Relaxed structures from a DFT study of Ar on Ni's site at the 1/2⟨110⟩ edge dislocation in Ni (Fm-3m)

They can include metastable forms and reference structures, such as a clean host or a free molecule. Learned potentials proposed many of the starting structures, and made any amorphous part.

The defect in the dipole's cell (ArNi743, net moment 477.3 μB), relaxed in RPBE with the first 500 atoms held:
744
Lattice="39.1815 0 0 0.065 24.6281 2.177 0 0 8.7077" pbc="T T T"
Ni 5.108 1.244 0.644
Ni 7.734 1.296 0.631
Ni 10.379 1.299 0.629
Ni 13.014 1.258 0.639
Ni 28.683 6.847 0.636
Ni 23.668 6.92 0.636
Ni 26.174 6.865 0.636
Ni 31.193 6.863 0.636
Ni 33.701 6.915 0.635
Ni 21.172 7.009 0.636
Ni 36.202 7.001 0.634
Ni 18.698 7.128 0.649
Ni 38.684 7.111 0.64
Ni 31.269 0.728 0.726
Ni 33.866 0.796 0.716
Ni 36.464 0.9 0.699
Ni 39.068 1.021 0.682
Ni 2.495 1.144 0.663
Ni 15.633 1.165 0.658
Ni 1.95 7.242 0.672
Ni 16.267 7.271 0.694
Ni 4.35 7.377 0.751
Ni 13.881 7.39 0.792
Ni 6.726 7.414 0.866
Ni 9.112 7.386 0.933
Ni 11.504 7.396 0.901
Ni 17.029 3.124 1.344
Ni 3.725 3.226 1.322
Ni 14.4 3.247 1.309
Ni 6.372 3.305 1.284
Ni 9.052 3.316 1.261
Ni 11.738 3.307 1.273
Ni 24.807 2.797 1.403
Ni 27.382 2.752 1.409
Ni 29.956 2.751 1.409
Ni 32.53 2.794 1.404
Ni 22.227 2.881 1.39
Ni 35.106 2.874 1.392
Ni 19.637 2.994 1.37
Ni 37.691 2.981 1.375
Ni 1.107 3.103 1.352
Ni 29.931 8.911 1.356
Ni 32.411 8.943 1.363
Ni 34.887 9.013 1.372
Ni 37.35 9.117 1.386
Ni 0.614 9.246 1.412
Ni 17.6 9.268 1.424
Ni 34.765 15.207 1.408
Ni 3.046 9.382 1.454
Ni 15.171 9.404 1.471
Ni 5.475 9.473 1.51
Ni 12.743 9.474 1.529
Ni 37.196 15.342 1.452
Ni 0.458 15.472 1.48
Ni 2.919 15.581 1.495
Ni 5.393 15.655 1.505
Ni 7.874 15.692 1.512
Ni 10.355 15.694 1.513
Ni 12.835 15.663 1.506
Ni 7.901 9.487 1.557
Ni 10.321 9.48 1.565
Ni 7.706 5.32 1.839
Ni 10.4 5.315 1.826
Ni 4.979 5.29 1.928
Ni 13.115 5.297 1.888
Ni 18.449 5.08 2.047
Ni 2.304 5.186 2.016
Ni 15.824 5.208 1.991
Ni 26.131 4.813 2.101
Ni 28.675 4.793 2.104
Ni 31.219 4.811 2.102
Ni 23.583 4.872 2.093
Ni 33.765 4.868 2.095
Ni 21.026 4.964 2.076
Ni 36.318 4.956 2.081
Ni 38.884 5.065 2.058
Ni 33.618 11.035 2.101
Ni 36.073 11.129 2.122
Ni 38.519 11.255 2.146
Ni 6.521 23.87 2.143
Ni 9.123 23.899 2.14
Ni 11.729 23.88 2.143
Ni 1.777 11.389 2.175
Ni 4.22 11.498 2.208
Ni 13.998 11.509 2.219
Ni 6.668 11.551 2.242
Ni 35.863 17.345 2.189
Ni 38.304 17.478 2.225
Ni 1.602 17.592 2.234
Ni 4.101 17.68 2.233
Ni 6.608 17.737 2.232
Ni 11.627 17.743 2.233
Ni 9.118 17.758 2.233
Ni 32.679 23.351 2.227
Ni 35.293 23.446 2.207
Ni 37.903 23.568 2.189
Ni 1.325 23.69 2.171
Ni 3.924 23.797 2.155
Ni 14.329 23.814 2.152
Ni 9.111 11.559 2.261
Ni 11.552 11.55 2.251
Ni 1.19 1.083 2.85
Ni 16.941 1.103 2.846
Ni 3.801 1.199 2.83
Ni 14.324 1.217 2.825
Ni 6.419 1.277 2.813
Ni 9.055 1.302 2.806
Ni 11.7 1.285 2.81
Ni 29.938 6.85 2.813
Ni 24.92 6.888 2.813
Ni 27.428 6.852 2.813
Ni 32.447 6.885 2.813
Ni 22.418 6.961 2.812
Ni 34.953 6.954 2.812
Ni 19.931 7.065 2.817
Ni 37.446 7.053 2.812
Ni 0.732 7.174 2.829
Ni 17.476 7.196 2.843
Ni 34.812 13.142 2.85
Ni 32.568 0.757 2.899
Ni 35.164 0.845 2.885
Ni 37.765 0.959 2.868
Ni 3.156 7.313 2.882
Ni 15.07 7.342 2.914
Ni 37.253 13.266 2.881
Ni 0.512 13.399 2.909
Ni 2.961 13.516 2.931
Ni 5.305 19.762 2.947
Ni 7.85 19.805 2.942
Ni 10.393 19.809 2.942
Ni 12.938 19.773 2.947
Ni 5.539 7.412 2.986
Ni 12.693 7.405 3.028
Ni 5.42 13.593 2.951
Ni 7.882 13.627 2.967
Ni 10.342 13.628 2.97
Ni 12.802 13.6 2.956
Ni 36.792 19.465 3.01
Ni 0.195 19.583 2.977
Ni 2.755 19.685 2.958
Ni 7.917 7.398 3.088
Ni 10.31 7.385 3.107
Ni 34.149 19.347 3.078
Ni 7.709 3.316 3.446
Ni 10.396 3.313 3.439
Ni 38.988 3.041 3.541
Ni 18.335 3.058 3.535
Ni 2.413 3.166 3.515
Ni 15.718 3.189 3.505
Ni 5.044 3.275 3.48
Ni 13.074 3.287 3.467
Ni 31.171 8.923 3.536
Ni 33.65 8.973 3.544
Ni 28.669 2.746 3.586
Ni 23.518 2.835 3.574
Ni 26.095 2.769 3.584
Ni 31.243 2.767 3.585
Ni 33.817 2.83 3.576
Ni 20.934 2.935 3.558
Ni 36.397 2.925 3.561
Ni 36.121 9.061 3.555
Ni 38.576 9.179 3.574
Ni 1.832 9.315 3.608
Ni 16.385 9.34 3.623
Ni 35.98 15.273 3.609
Ni 38.416 15.409 3.645
Ni 3.975 21.765 3.647
Ni 6.55 21.832 3.638
Ni 11.697 21.841 3.638
Ni 14.274 21.78 3.647
Ni 9.123 21.859 3.636
Ni 4.26 9.437 3.658
Ni 13.957 9.45 3.677
Ni 6.689 9.487 3.714
Ni 9.111 9.482 3.743
Ni 11.531 9.481 3.729
Ni 1.686 15.53 3.666
Ni 4.155 15.623 3.677
Ni 6.633 15.678 3.686
Ni 9.115 15.697 3.69
Ni 11.595 15.683 3.687
Ni 35.373 21.423 3.711
Ni 37.983 21.548 3.684
Ni 1.394 21.666 3.663
Ni 9.055 5.318 4.001
Ni 11.751 5.312 4.023
Ni 6.346 5.315 4.052
Ni 14.48 5.262 4.12
Ni 19.742 5.019 4.241
Ni 37.598 5.008 4.248
Ni 0.997 5.125 4.218
Ni 17.145 5.144 4.201
Ni 3.63 5.245 4.156
Ni 24.858 4.838 4.275
Ni 27.404 4.798 4.28
Ni 29.947 4.797 4.28
Ni 32.491 4.835 4.277
Ni 22.306 4.915 4.263
Ni 35.04 4.909 4.266
Ni 32.387 11.005 4.269
Ni 34.847 11.077 4.288
Ni 37.297 11.19 4.31
Ni 0.557 11.322 4.337
Ni 34.66 17.274 4.329
Ni 2.625 23.747 4.339
Ni 5.222 23.839 4.325
Ni 15.63 23.765 4.337
Ni 7.821 23.89 4.318
Ni 10.426 23.895 4.318
Ni 13.029 23.852 4.323
Ni 2.998 11.449 4.368
Ni 5.444 11.532 4.402
Ni 12.774 11.536 4.413
Ni 15.22 11.467 4.377
Ni 7.89 11.559 4.431
Ni 10.331 11.557 4.436
Ni 37.078 17.414 4.389
Ni 0.359 17.538 4.409
Ni 2.849 17.64 4.411
Ni 5.354 17.713 4.409
Ni 12.881 17.723 4.41
Ni 7.863 17.752 4.409
Ni 10.373 17.755 4.41
Ni 33.986 23.393 4.394
Ni 36.598 23.506 4.375
Ni 39.206 23.63 4.357
Ni 39.068 1.021 5.036
Ni 2.495 1.144 5.017
Ni 5.109 1.244 4.998
Ni 15.633 1.165 5.012
Ni 7.734 1.296 4.985
Ni 10.379 1.299 4.983
Ni 13.014 1.258 4.993
Ni 28.683 6.847 4.99
Ni 23.668 6.92 4.989
Ni 26.174 6.865 4.99
Ni 31.193 6.863 4.99
Ni 33.701 6.915 4.989
Ni 21.172 7.009 4.99
Ni 36.202 7.001 4.988
Ni 18.698 7.128 5.003
Ni 38.684 7.111 4.994
Ni 1.95 7.242 5.026
Ni 16.267 7.271 5.048
Ni 33.589 13.097 5.01
Ni 36.033 13.2 5.043
Ni 31.269 0.728 5.08
Ni 33.866 0.796 5.069
Ni 36.464 0.9 5.053
Ni 4.35 7.376 5.105
Ni 13.881 7.39 5.146
Ni 38.473 13.333 5.073
Ni 1.735 13.461 5.097
Ni 4.189 13.56 5.118
Ni 6.651 13.615 5.137
Ni 9.112 13.63 5.148
Ni 11.572 13.618 5.142
Ni 14.032 13.571 5.123
Ni 1.477 19.636 5.143
Ni 4.031 19.727 5.128
Ni 6.578 19.788 5.12
Ni 9.122 19.812 5.119
Ni 11.665 19.796 5.121
Ni 6.726 7.414 5.22
Ni 35.48 19.403 5.214
Ni 38.089 19.525 5.168
Ni 9.112 7.386 5.287
Ni 11.504 7.395 5.255
Ni 6.372 3.305 5.638
Ni 9.051 3.316 5.615
Ni 11.738 3.307 5.626
Ni 22.227 2.881 5.744
Ni 35.106 2.874 5.746
Ni 19.637 2.994 5.724
Ni 37.691 2.981 5.728
Ni 1.107 3.103 5.706
Ni 17.029 3.124 5.698
Ni 3.725 3.226 5.675
Ni 14.4 3.247 5.663
Ni 29.931 8.911 5.71
Ni 32.411 8.943 5.716
Ni 34.887 9.013 5.726
Ni 37.35 9.117 5.739
Ni 24.807 2.797 5.757
Ni 27.382 2.752 5.762
Ni 29.956 2.751 5.763
Ni 32.53 2.794 5.758
Ni 0.614 9.246 5.765
Ni 17.6 9.268 5.778
Ni 3.046 9.382 5.808
Ni 15.171 9.404 5.825
Ni 34.765 15.207 5.761
Ni 37.196 15.342 5.806
Ni 0.458 15.472 5.834
Ni 2.919 15.581 5.849
Ni 0.1 21.609 5.85
Ni 2.686 21.719 5.832
Ni 5.263 21.803 5.819
Ni 12.985 21.815 5.818
Ni 7.837 21.851 5.813
Ni 10.41 21.855 5.814
Ni 5.475 9.473 5.864
Ni 7.901 9.487 5.911
Ni 10.321 9.48 5.919
Ni 12.743 9.474 5.883
Ni 5.393 15.655 5.858
Ni 7.874 15.692 5.866
Ni 10.355 15.694 5.867
Ni 12.835 15.663 5.86
Ni 34.06 21.365 5.905
Ni 36.681 21.485 5.874
Ni 7.706 5.32 6.193
Ni 10.4 5.315 6.18
Ni 13.115 5.297 6.241
Ni 15.824 5.208 6.345
Ni 4.98 5.29 6.282
Ni 23.583 4.872 6.447
Ni 33.765 4.868 6.449
Ni 21.026 4.964 6.43
Ni 36.318 4.956 6.435
Ni 18.449 5.08 6.401
Ni 38.884 5.065 6.412
Ni 2.304 5.186 6.37
Ni 26.131 4.813 6.455
Ni 28.675 4.793 6.458
Ni 31.219 4.811 6.456
Ni 33.618 11.035 6.455
Ni 36.073 11.129 6.476
Ni 38.519 11.255 6.5
Ni 1.777 11.389 6.529
Ni 35.863 17.345 6.543
Ni 37.903 23.568 6.542
Ni 1.325 23.69 6.525
Ni 3.924 23.797 6.508
Ni 14.329 23.814 6.506
Ni 6.521 23.87 6.497
Ni 9.123 23.899 6.494
Ni 11.729 23.88 6.496
Ni 4.22 11.498 6.562
Ni 13.998 11.509 6.572
Ni 6.668 11.551 6.596
Ni 9.111 11.559 6.614
Ni 11.552 11.55 6.605
Ni 38.304 17.478 6.579
Ni 1.602 17.592 6.588
Ni 4.101 17.68 6.587
Ni 6.608 17.737 6.586
Ni 11.627 17.743 6.587
Ni 9.118 17.758 6.587
Ni 32.679 23.351 6.581
Ni 35.293 23.446 6.561
Ni 35.164 0.845 7.239
Ni 37.765 0.959 7.222
Ni 1.19 1.083 7.204
Ni 16.941 1.103 7.2
Ni 3.801 1.199 7.184
Ni 14.324 1.217 7.179
Ni 6.419 1.277 7.167
Ni 9.056 1.302 7.16
Ni 11.699 1.285 7.164
Ni 29.938 6.85 7.167
Ni 24.92 6.888 7.167
Ni 27.428 6.852 7.167
Ni 32.447 6.885 7.167
Ni 22.418 6.961 7.166
Ni 34.953 6.954 7.166
Ni 19.931 7.065 7.171
Ni 37.446 7.053 7.167
Ni 0.732 7.174 7.183
Ni 17.476 7.196 7.197
Ni 3.156 7.313 7.236
Ni 34.812 13.142 7.204
Ni 37.253 13.266 7.235
Ni 32.568 0.757 7.253
Ni 15.07 7.342 7.268
Ni 5.539 7.412 7.34
Ni 0.512 13.399 7.263
Ni 2.961 13.516 7.285
Ni 5.42 13.593 7.305
Ni 7.882 13.627 7.321
Ni 10.342 13.628 7.324
Ni 12.802 13.6 7.31
Ni 0.195 19.583 7.331
Ni 2.755 19.685 7.312
Ni 5.305 19.762 7.3
Ni 7.85 19.805 7.296
Ni 10.393 19.809 7.296
Ni 12.938 19.773 7.301
Ni 7.917 7.398 7.442
Ni 12.694 7.405 7.382
Ni 34.149 19.347 7.432
Ni 36.792 19.465 7.364
Ni 10.31 7.385 7.461
Ni 5.044 3.275 7.834
Ni 7.709 3.316 7.8
Ni 10.396 3.314 7.793
Ni 13.074 3.287 7.821
Ni 28.669 2.746 7.94
Ni 23.518 2.835 7.928
Ni 26.095 2.769 7.938
Ni 31.243 2.767 7.939
Ni 33.817 2.83 7.93
Ni 20.934 2.935 7.912
Ni 36.397 2.925 7.915
Ni 38.988 3.041 7.895
Ni 18.335 3.058 7.889
Ni 2.413 3.167 7.869
Ni 15.718 3.19 7.859
Ni 31.171 8.923 7.89
Ni 33.65 8.973 7.898
Ni 36.121 9.061 7.909
Ni 38.576 9.179 7.928
Ni 1.832 9.315 7.962
Ni 16.385 9.34 7.977
Ni 4.26 9.437 8.012
Ni 13.957 9.45 8.031
Ni 35.98 15.273 7.963
Ni 38.416 15.409 7.999
Ni 1.686 15.53 8.02
Ni 4.155 15.623 8.031
Ni 6.633 15.678 8.04
Ni 9.115 15.697 8.045
Ni 11.595 15.683 8.042
Ni 37.984 21.548 8.038
Ni 1.394 21.666 8.017
Ni 3.975 21.765 8.001
Ni 6.55 21.832 7.992
Ni 11.697 21.841 7.992
Ni 14.274 21.78 8.001
Ni 9.123 21.859 7.99
Ni 6.689 9.487 8.068
Ni 9.111 9.482 8.098
Ni 11.531 9.481 8.083
Ni 35.373 21.423 8.065
Ni 6.346 5.315 8.406
Ni 9.054 5.318 8.355
Ni 11.751 5.312 8.377
Ni 3.63 5.245 8.51
Ni 14.48 5.262 8.474
Ni 24.858 4.838 8.629
Ni 27.404 4.798 8.634
Ni 29.947 4.797 8.635
Ni 32.491 4.835 8.631
Ni 22.306 4.915 8.617
Ni 35.04 4.909 8.62
Ni 19.742 5.019 8.595
Ni 37.598 5.008 8.602
Ni 0.997 5.125 8.572
Ni 17.145 5.144 8.556
Ni 32.387 11.005 8.623
Ni 34.847 11.077 8.642
Ni 37.297 11.19 8.664
Ni 0.557 11.322 8.691
Ni 2.998 11.449 8.722
Ni 15.22 11.467 8.731
Ni 34.66 17.274 8.683
Ni 37.078 17.414 8.743
Ni 33.986 23.393 8.749
Ni 36.598 23.506 8.729
Ni 39.206 23.63 8.711
Ni 2.625 23.747 8.694
Ni 5.222 23.839 8.679
Ni 15.63 23.765 8.691
Ni 7.821 23.89 8.672
Ni 10.426 23.895 8.672
Ni 13.029 23.852 8.677
Ni 5.444 11.532 8.757
Ni 12.774 11.536 8.767
Ni 7.89 11.559 8.785
Ni 10.331 11.557 8.79
Ni 0.359 17.538 8.763
Ni 2.85 17.64 8.765
Ni 5.354 17.713 8.763
Ni 12.881 17.723 8.764
Ni 7.863 17.752 8.763
Ni 10.373 17.755 8.764
Ni 33.589 13.097 9.364
Ni 36.033 13.2 9.397
Ni 38.473 13.333 9.427
Ni 1.735 13.461 9.452
Ni 4.189 13.56 9.472
Ni 6.651 13.615 9.491
Ni 9.112 13.63 9.502
Ni 11.572 13.618 9.496
Ni 14.032 13.571 9.477
Ni 38.089 19.525 9.522
Ni 1.477 19.636 9.497
Ni 4.031 19.727 9.482
Ni 6.578 19.788 9.475
Ni 9.121 19.812 9.473
Ni 11.665 19.796 9.475
Ni 35.48 19.403 9.569
Ni 36.681 21.485 10.228
Ni 0.1 21.609 10.204
Ni 2.686 21.719 10.186
Ni 5.263 21.803 10.173
Ni 12.985 21.815 10.173
Ni 7.837 21.851 10.168
Ni 10.41 21.855 10.168
Ni 34.06 21.365 10.259
Ni 26.063 0.736 0.72
Ni 28.675 0.717 0.73
Ni 23.461 0.806 0.71
Ni 20.854 0.916 0.696
Ni 18.246 1.04 0.678
Ni 25.085 15.065 1.344
Ni 24.971 8.94 1.367
Ni 27.451 8.908 1.357
Ni 22.497 9.013 1.378
Ni 20.038 9.125 1.394
Ni 22.618 15.14 1.407
Ni 32.34 15.125 1.351
Ni 20.195 15.334 1.449
Ni 17.756 15.483 1.477
Ni 15.302 15.594 1.494
Ni 28.728 17.214 1.932
Ni 26.391 17.173 1.965
Ni 31.099 17.19 1.989
Ni 23.774 11.026 2.109
Ni 26.236 10.976 2.089
Ni 28.696 10.969 2.076
Ni 31.157 10.985 2.084
Ni 21.319 11.124 2.131
Ni 33.472 17.215 2.103
Ar 23.968 17.55 2.116
Ni 18.878 11.268 2.153
Ni 16.44 11.409 2.183
Ni 21.442 17.32 2.186
Ni 19.068 17.49 2.222
Ni 16.618 17.607 2.232
Ni 14.127 17.692 2.233
Ni 27.435 23.335 2.241
Ni 30.06 23.312 2.238
Ni 24.776 23.365 2.215
Ni 22.148 23.47 2.201
Ni 19.534 23.587 2.186
Ni 16.927 23.711 2.169
Ni 25.035 13.05 2.825
Ni 27.481 13.038 2.793
Ni 29.921 13.042 2.79
Ni 32.366 13.065 2.816
Ni 27.366 0.717 2.901
Ni 29.975 0.718 2.907
Ni 24.763 0.766 2.891
Ni 22.16 0.856 2.879
Ni 19.547 0.982 2.867
Ni 22.584 13.125 2.861
Ni 20.146 13.272 2.886
Ni 17.707 13.414 2.911
Ni 15.259 13.53 2.934
Ni 20.616 19.483 3.018
Ni 18.032 19.602 2.983
Ni 15.479 19.701 2.959
Ni 26.161 19.321 3.235
Ni 28.762 19.29 3.212
Ni 31.44 19.286 3.177
Ni 23.171 19.533 3.173
Ni 26.21 8.92 3.539
Ni 28.69 8.906 3.533
Ni 23.732 8.972 3.55
Ni 26.275 15.114 3.498
Ni 28.703 15.118 3.48
Ni 31.125 15.113 3.502
Ni 21.265 9.066 3.562
Ni 18.817 9.195 3.584
Ni 23.848 15.091 3.603
Ni 33.552 15.155 3.557
Ni 21.431 15.278 3.609
Ni 18.986 15.42 3.643
Ni 16.535 15.544 3.663
Ni 14.069 15.633 3.677
Ni 24.745 21.333 3.729
Ni 32.744 21.321 3.747
Ni 22.015 21.491 3.732
Ni 19.432 21.572 3.687
Ni 16.848 21.686 3.665
Ni 27.442 21.326 3.789
Ni 30.09 21.295 3.779
Ni 27.521 17.217 4.123
Ni 29.912 17.204 4.129
Ni 32.285 17.187 4.221
Ni 25.005 10.997 4.276
Ni 27.466 10.974 4.258
Ni 29.926 10.975 4.255
Ni 22.545 11.071 4.298
Ni 20.098 11.2 4.318
Ni 17.659 11.341 4.344
Ni 25.153 17.144 4.307
Ni 22.685 17.27 4.415
Ni 20.3 17.428 4.392
Ni 17.851 17.553 4.408
Ni 15.373 17.654 4.409
Ni 26.098 23.336 4.399
Ni 28.752 23.321 4.422
Ni 31.375 23.326 4.412
Ni 23.47 23.407 4.384
Ni 20.828 23.538 4.378
Ni 18.227 23.652 4.356
Ni 20.858 0.911 5.048
Ni 18.245 1.041 5.034
Ni 26.257 13.047 4.984
Ni 28.7 13.041 4.964
Ni 31.143 13.049 4.977
Ni 23.809 13.072 5.033
Ni 26.063 0.735 5.073
Ni 28.667 0.708 5.079
Ni 23.461 0.805 5.061
Ni 21.366 13.203 5.05
Ni 18.926 13.345 5.075
Ni 16.484 13.477 5.099
Ni 14.207 19.742 5.129
Ni 16.755 19.655 5.146
Ni 19.317 19.545 5.174
Ni 24.647 19.31 5.291
Ni 32.8 19.305 5.305
Ni 21.916 19.43 5.261
Ni 27.433 19.295 5.393
Ni 30.093 19.285 5.383
Ni 24.971 8.942 5.721
Ni 27.45 8.91 5.712
Ni 22.497 9.014 5.733
Ni 20.039 9.129 5.748
Ni 25.069 15.108 5.732
Ni 27.495 15.116 5.661
Ni 29.915 15.114 5.661
Ni 32.338 15.124 5.704
Ni 22.635 15.198 5.781
Ni 20.2 15.345 5.804
Ni 17.76 15.485 5.831
Ni 15.303 15.593 5.847
Ni 15.559 21.737 5.833
Ni 26.058 21.304 5.915
Ni 31.42 21.298 5.942
Ni 23.388 21.372 5.888
Ni 20.73 21.512 5.884
Ni 18.14 21.63 5.854
Ni 28.755 21.299 5.966
Ni 26.341 17.203 6.335
Ni 28.722 17.215 6.288
Ni 31.101 17.19 6.342
Ni 26.235 10.984 6.442
Ni 28.696 10.971 6.43
Ni 31.157 10.984 6.437
Ni 23.929 17.222 6.446
Ni 23.775 11.031 6.466
Ni 21.321 11.133 6.484
Ni 18.876 11.267 6.506
Ni 16.439 11.408 6.536
Ni 33.472 17.215 6.457
Ni 21.505 17.347 6.541
Ni 19.529 23.59 6.544
Ni 16.926 23.712 6.524
Ni 19.08 17.49 6.575
Ni 16.617 17.606 6.585
Ni 14.127 17.692 6.586
Ni 27.412 23.312 6.584
Ni 30.062 23.312 6.595
Ni 24.78 23.363 6.564
Ni 22.155 23.456 6.55
Ni 27.481 13.044 7.145
Ni 29.922 13.041 7.143
Ni 24.761 0.765 7.246
Ni 22.158 0.856 7.233
Ni 19.553 0.974 7.217
Ni 22.586 13.139 7.217
Ni 25.035 13.062 7.184
Ni 32.367 13.065 7.169
Ni 20.142 13.267 7.236
Ni 27.369 0.72 7.256
Ni 29.971 0.714 7.257
Ni 17.704 13.412 7.264
Ni 15.257 13.529 7.288
Ni 18.034 19.601 7.335
Ni 15.481 19.701 7.313
Ni 20.61 19.48 7.369
Ni 26.067 19.319 7.491
Ni 31.441 19.286 7.53
Ni 23.324 19.36 7.469
Ni 28.752 19.289 7.572
Ni 28.709 15.117 7.833
Ni 26.21 8.92 7.892
Ni 28.691 8.905 7.886
Ni 23.732 8.972 7.903
Ni 21.265 9.065 7.914
Ni 18.816 9.194 7.937
Ni 26.289 15.115 7.869
Ni 31.128 15.113 7.855
Ni 23.854 15.161 7.937
Ni 33.553 15.155 7.91
Ni 21.409 15.256 7.968
Ni 18.979 15.417 7.996
Ni 16.532 15.543 8.017
Ni 14.068 15.633 8.031
Ni 19.44 21.566 8.043
Ni 16.85 21.685 8.019
Ni 27.403 21.302 8.125
Ni 30.087 21.292 8.133
Ni 32.744 21.321 8.101
Ni 22.067 21.432 8.051
Ni 24.729 21.372 8.068
Ni 25.164 17.221 8.466
Ni 27.53 17.216 8.467
Ni 29.915 17.206 8.478
Ni 25.005 10.994 8.629
Ni 27.467 10.971 8.61
Ni 29.927 10.972 8.608
Ni 22.545 11.068 8.65
Ni 22.695 17.247 8.596
Ni 32.286 17.187 8.576
Ni 20.095 11.193 8.67
Ni 17.658 11.338 8.697
Ni 20.302 17.419 8.734
Ni 23.461 23.411 8.736
Ni 20.845 23.518 8.722
Ni 18.23 23.65 8.71
Ni 17.85 17.55 8.757
Ni 15.374 17.653 8.763
Ni 26.102 23.342 8.76
Ni 28.738 23.308 8.766
Ni 31.373 23.325 8.766
Ni 26.266 13.027 9.333
Ni 28.706 13.035 9.316
Ni 31.144 13.047 9.331
Ni 23.809 13.078 9.371
Ni 21.355 13.176 9.399
Ni 18.922 13.34 9.428
Ni 16.483 13.476 9.453
Ni 21.876 19.424 9.539
Ni 19.312 19.54 9.529
Ni 14.207 19.742 9.483
Ni 16.755 19.654 9.499
Ni 24.8 19.491 9.57
Ni 27.4 19.294 9.735
Ni 30.093 19.284 9.734
Ni 32.802 19.305 9.659
Ni 27.506 15.099 10.015
Ni 29.92 15.111 10.015
Ni 23.369 21.39 10.241
Ni 20.745 21.506 10.228
Ni 18.142 21.629 10.206
Ni 15.559 21.737 10.186
Ni 28.751 21.295 10.309
Ni 31.419 21.297 10.296
Ni 26.113 21.352 10.32
